Relaxed crystal structures

Sr2TlN (P63/mmc), relaxed in r2SCAN+rVV10:
{"group": "P6_3/mmc", "cell": {"a": 3.728, "c": 17.812}, "sites": [["Sr", "4f", "1/3", "2/3", 0.5777], ["Tl", "2c", "1/3", "2/3", 0.25], ["N", "2a", 0, 0, 0]]}

Sr2N (R-3m), relaxed in r2SCAN+rVV10:
{"group": "R-3m", "cell": {"a": 3.818, "c": 20.895}, "sites": [["Sr", "6c", 0, 0, 0.2681], ["N", "3a", 0, 0, 0]]}

LiSr2Mg2N3 (P3m1), relaxed in r2SCAN+rVV10:
{"group": "P3m1", "cell": {"a": 3.615, "c": 10.046}, "sites": [["Sr", "1a", 0, 0, 0.181], ["Sr", "1a", 0, 0, 0.8126], ["Li", "1c", "2/3", "1/3", 0.0005], ["Mg", "1b", "1/3", "2/3", 0.4124], ["Mg", "1c", "2/3", "1/3", 0.5772], ["N", "1b", "1/3", "2/3", -0.001], ["N", "1c", "2/3", "1/3", 0.3563], ["N", "1b", "1/3", "2/3", 0.6327]]}

Li2Sr2BN3 (R-3m), relaxed in r2SCAN+rVV10:
{"group": "R-3m", "cell": {"a": 3.721, "c": 28.378}, "sites": [["Sr", "6c", 0, 0, 0.2148], ["Li", "6c", 0, 0, 0.3744], ["B", "3a", 0, 0, 0], ["N", "6c", 0, 0, 0.0475], ["N", "3b", 0, 0, 0.5]]}

LiSr2Be2N3 (Immm), relaxed in r2SCAN+rVV10:
{"group": "Immm", "cell": {"a": 5.259, "b": 9.987, "c": 4.437}, "sites": [["Sr", "4h", 0, 0.2513, 0.5], ["Li", "2d", 0.5, 0, 0.5], ["Be", "4e", 0.1906, 0, 0], ["N", "4g", 0, 0.1368, 0], ["N", "2b", 0, 0.5, 0.5]]}

Li2Sr2AlN3 (P3m1), relaxed in r2SCAN+rVV10:
{"group": "P3m1", "cell": {"a": 3.497, "c": 9.807}, "sites": [["Sr", "1a", 0, 0, 0.185], ["Sr", "1a", 0, 0, 0.7992], ["Li", "1c", "2/3", "1/3", -0.0017], ["Al", "1b", "1/3", "2/3", 0.4531], ["Li", "1c", "2/3", "1/3", 0.5952], ["N", "1b", "1/3", "2/3", 0.0166], ["N", "1c", "2/3", "1/3", 0.3863], ["N", "1b", "1/3", "2/3", 0.6409]]}

LiSr2Mg2N3 (P3m1), relaxed in r2SCAN:
{"group": "P3m1", "cell": {"a": 3.625, "c": 10.075}, "sites": [["Sr", "1a", 0, 0, 0.181], ["Sr", "1a", 0, 0, 0.8123], ["Li", "1c", "2/3", "1/3", 0.0003], ["Mg", "1b", "1/3", "2/3", 0.4124], ["Mg", "1c", "2/3", "1/3", 0.5768], ["N", "1b", "1/3", "2/3", -0.0012], ["N", "1c", "2/3", "1/3", 0.3564], ["N", "1b", "1/3", "2/3", 0.6322]]}

LiSr2Mg2N3 (P63/mmc), relaxed in r2SCAN+rVV10:
{"group": "P6_3/mmc", "cell": {"a": 3.64, "c": 19.863}, "sites": [["Sr", "4e", 0, 0, 0.1582], ["Li", "2c", "1/3", "2/3", 0.25], ["Mg", "4f", "1/3", "2/3", 0.9586], ["N", "4f", "1/3", "2/3", 0.0697], ["N", "2d", "1/3", "2/3", 0.75]]}

LiSr2Mg2N3 (R-3m), relaxed in r2SCAN+rVV10:
{"group": "R-3m", "cell": {"a": 3.637, "c": 34.136}, "sites": [["Sr", "6c", 0, 0, 0.2074], ["Mg", "6c", 0, 0, 0.3867], ["Li", "3a", 0, 0, 0], ["N", "6c", 0, 0, 0.0572], ["N", "3b", 0, 0, 0.5]]}
